Relaxed surfaces of CaNb3O8 (Cm)

Miller indices refer to the conventional cell with roughly a = 13.3 Å, b = 4.0 Å, c = 7.1 Å, beta = 105.9°. A slab's termination, or an adsorbate's site, needn't be the most stable one. Unless it was free, the lattice is the bulk crystal's, which may come from another functional.

A (001) slab (2 Ca, 6 Nb and 16 O atoms, net moment 1.4 μB), relaxed in r2SCAN with the first 10 atoms held:
24
Lattice="3.9165 0 0 -1.9582 6.5913 0 0 0 26.6294" pbc="T T F"
O 0 2.473 11.717
Nb 1.958 2.724 11.733
Ca 0 0.031 11.783
O 1.958 0.835 12.433
O 1.958 4.47 12.357
O 1.958 2.664 14.196
O 0 0.168 14.324
O 0 5.179 14.389
Nb 1.958 0.724 14.577
Nb 1.958 4.581 14.565
O 1.958 0.519 7.324
O 1.958 4.472 7.432
O 0 2.141 7.63
Nb 1.958 6.548 7.818
Nb 1.958 2.665 7.923
O 1.958 6.4 9.551
O 1.958 2.729 9.758
O 1.958 4.458 16.323
O 1.958 0.912 16.356
O 0 0.467 18.129
Nb 1.958 0.733 18.38
Ca 1.958 4.614 18.722
O 1.958 2.324 19.203
O 0 5.63 19.24

A (110) slab (3 Ca, 9 Nb and 24 O atoms, net moment 3 μB), relaxed in r2SCAN with the first 12 atoms held:
36
Lattice="6.8761 0 0 -1.754 6.7067 0 0 0 25.2729" pbc="T T F"
O 4.965 2.468 11.253
O 0.243 0.469 11.739
Nb 0.137 2.608 11.874
O 0.281 4.493 12.064
Nb 0.3 6.435 12.221
O 1.996 2.186 12.395
O 3.727 0.313 12.765
Nb 3.833 2.511 12.968
O 3.695 4.261 13.063
Ca 4.036 6.399 13.332
O 5.922 2.223 13.568
O -0.499 6.279 14.02
O -0.739 3.056 7.707
O 1.513 1.012 7.81
O 1.4 5.073 8.081
Nb 1.208 3.102 8.186
Nb 3.099 0.214 8.545
O 3.165 2.7 8.664
O 4.858 0.761 8.793
Nb 4.976 3.005 9.213
Ca 0.025 0.173 9.453
O 4.874 4.733 9.57
O 0.263 2.584 9.898
O 0.633 6.665 10.221
O 3.84 2.235 14.912
O 5.899 0.06 15.504
Nb 5.872 2.28 15.692
O -0.836 4.147 15.822
O 0.805 1.796 16.056
Nb -0.918 6.145 16.13
Nb 2.772 2.157 16.588
O 2.552 0.101 16.803
O 4.781 1.825 17.174
O 2.536 3.774 17.299
Ca 2.942 6.05 17.32
O 5.17 5.92 17.713

A (010) slab (6 Ca, 18 Nb and 48 O atoms, net moment 6 μB), relaxed in r2SCAN with the first 24 atoms held:
72
Lattice="6.9323 0 0 -3.4528 12.7152 0 0 0 24.8112" pbc="T T F"
O 4.928 0.885 11.426
Nb 3.199 1.209 11.426
O 1.099 1.899 11.426
O 3.35 3.155 11.426
Nb 0.957 3.748 11.426
O -0.917 4.281 11.426
Nb 4.229 4.926 11.426
O 2.132 5.385 11.426
O 4.611 7.036 11.426
O 2.748 10.351 11.426
O -1.061 11.886 11.426
Ca 3.456 12.689 11.426
O 2.872 0.678 13.385
O 1.009 3.994 13.385
O 4.132 5.529 13.385
Ca 1.716 6.332 13.385
O -0.265 7.243 13.385
Nb -1.993 7.567 13.385
O 2.839 8.256 13.385
O -1.843 9.513 13.385
Nb 2.697 10.105 13.385
O 0.823 10.638 13.385
Nb -0.964 11.283 13.385
O -3.061 11.742 13.385
O 4.899 0.722 6.991
O 1.424 1.865 6.967
O -0.623 4.212 7.226
Ca 3.531 12.489 7.25
O 2.236 5.237 7.262
Nb 3.286 1.139 7.618
Nb 1.22 3.717 7.558
Nb 4.489 4.833 7.607
O 2.738 10.418 7.57
O -1.084 11.943 7.623
O 4.807 6.819 7.657
O 3.524 3.124 7.754
Ca 1.771 6.351 9.325
Nb 2.705 10.115 9.34
O 1.08 3.899 9.39
Nb -1.959 7.53 9.41
O 2.91 8.234 9.42
O -1.837 9.541 9.388
Nb -0.994 11.277 9.399
O -3.071 11.822 9.421
O 2.956 0.706 9.523
O 4.115 5.461 9.526
O 0.777 10.66 9.475
O -0.22 7.248 9.633
O 4.973 0.89 15.178
O -0.963 4.302 15.336
O 4.696 7.064 15.288
O -1.078 11.818 15.285
Nb 3.233 1.172 15.402
O 1.17 1.876 15.391
O 3.356 3.184 15.423
Nb 4.199 4.92 15.412
O 2.121 5.464 15.39
O 2.82 10.257 15.422
Nb 0.966 3.758 15.472
Ca -3.422 12.709 15.486
O -1.668 9.482 17.058
O 3.067 0.462 17.154
O 0.999 4.06 17.241
O 4.108 5.586 17.188
Nb -1.906 7.497 17.193
Nb -0.704 11.191 17.205
Nb 2.96 10.074 17.253
O -2.957 11.595 17.549
Ca 1.791 6.131 17.561
O 1.117 10.57 17.585
O -0.294 7.08 17.82
O 3.163 8.223 17.844

A (40-1) slab (8 Ca, 24 Nb and 64 O atoms, net moment 4.2 μB), relaxed in r2SCAN with the first 38 atoms held:
96
Lattice="7.833 0 0 1.9582 13.6905 0 0 0 27.8968" pbc="T T F"
O 1.958 7.101 11.877
O 5.875 7.101 11.877
Nb 3.916 7.032 12.119
Nb 7.833 7.032 12.119
O 1.958 11.187 12.287
O 5.875 11.187 12.287
O 3.916 8.939 12.517
O 7.833 8.939 12.517
Ca 3.916 0.009 12.697
Ca 7.833 0.009 12.697
O 3.916 2.187 12.81
O 7.833 2.187 12.81
Nb 3.916 10.821 12.776
Nb 7.833 10.821 12.776
Nb 3.916 3.867 13.326
Nb 7.833 3.867 13.326
O 3.916 12.892 13.343
O 7.833 12.892 13.343
O 3.916 6.048 13.69
O 7.833 6.048 13.69
O 1.958 3.911 13.948
O 5.875 3.911 13.948
O 3.916 10.777 14.752
O 7.833 10.777 14.752
O 1.958 13.24 15.096
O 5.875 13.24 15.096
Nb 3.916 13.171 15.338
Nb 7.833 13.171 15.338
O 3.916 3.636 15.506
O 7.833 3.636 15.506
O 1.958 1.388 15.736
O 5.875 1.388 15.736
Ca 3.916 6.148 15.916
Ca 7.833 6.148 15.916
Nb 1.958 3.27 15.995
Nb 5.875 3.27 15.995
O 3.916 8.326 16.029
O 7.833 8.326 16.029
O 7.817 5.599 7.809
O 1.998 0.756 8.402
O 5.836 0.756 8.41
O 5.87 12.285 8.462
O 1.953 12.364 8.515
Nb 3.978 0.614 8.873
Nb 7.912 0.794 8.851
O 7.845 2.739 8.958
O 2.117 4.889 9.247
Nb 7.829 4.669 9.282
O 5.709 4.878 9.264
O 3.912 2.617 9.355
Ca 5.893 7.335 9.395
Ca 1.941 7.353 9.4
O 1.961 9.646 9.423
O 5.885 9.621 9.495
Nb 3.908 4.422 9.709
Nb 1.961 11.318 10.011
Nb 5.878 11.31 10.035
O 3.915 6.755 10.121
O 7.835 6.719 10.163
O 0.075 0.25 10.533
O 5.936 13.675 10.546
O 3.918 11.41 10.665
O 7.842 11.411 10.666
O 3.896 4.635 11.59
O 7.832 4.631 11.596
Nb 3.916 10.023 16.507
Nb 7.834 10.025 16.507
O 1.968 5.365 16.72
O 5.865 5.364 16.72
O 3.916 12.236 16.983
O 7.834 12.236 16.982
O 1.959 10.059 17.09
O 5.875 10.058 17.091
O 1.671 2.953 17.808
O 6.163 2.952 17.808
O 7.833 5.934 18.426
O 3.917 6.054 18.355
O 3.918 9.844 18.61
O 7.832 9.859 18.609
Nb 1.974 5.87 18.673
Nb 5.859 5.865 18.673
Nb 1.958 9.626 19.065
Nb 5.876 9.617 19.063
O 1.94 7.694 19.335
O 5.893 7.689 19.34
Ca 3.927 12.411 19.302
Ca 7.823 12.407 19.302
Nb 1.43 2.605 19.712
Nb 6.404 2.602 19.712
O 2.041 0.917 19.857
O 5.795 0.914 19.856
O 2.09 4.527 19.944
O 5.742 4.523 19.945
O 1.96 11.291 19.925
O 5.873 11.273 19.936
O 7.833 2.73 20.973
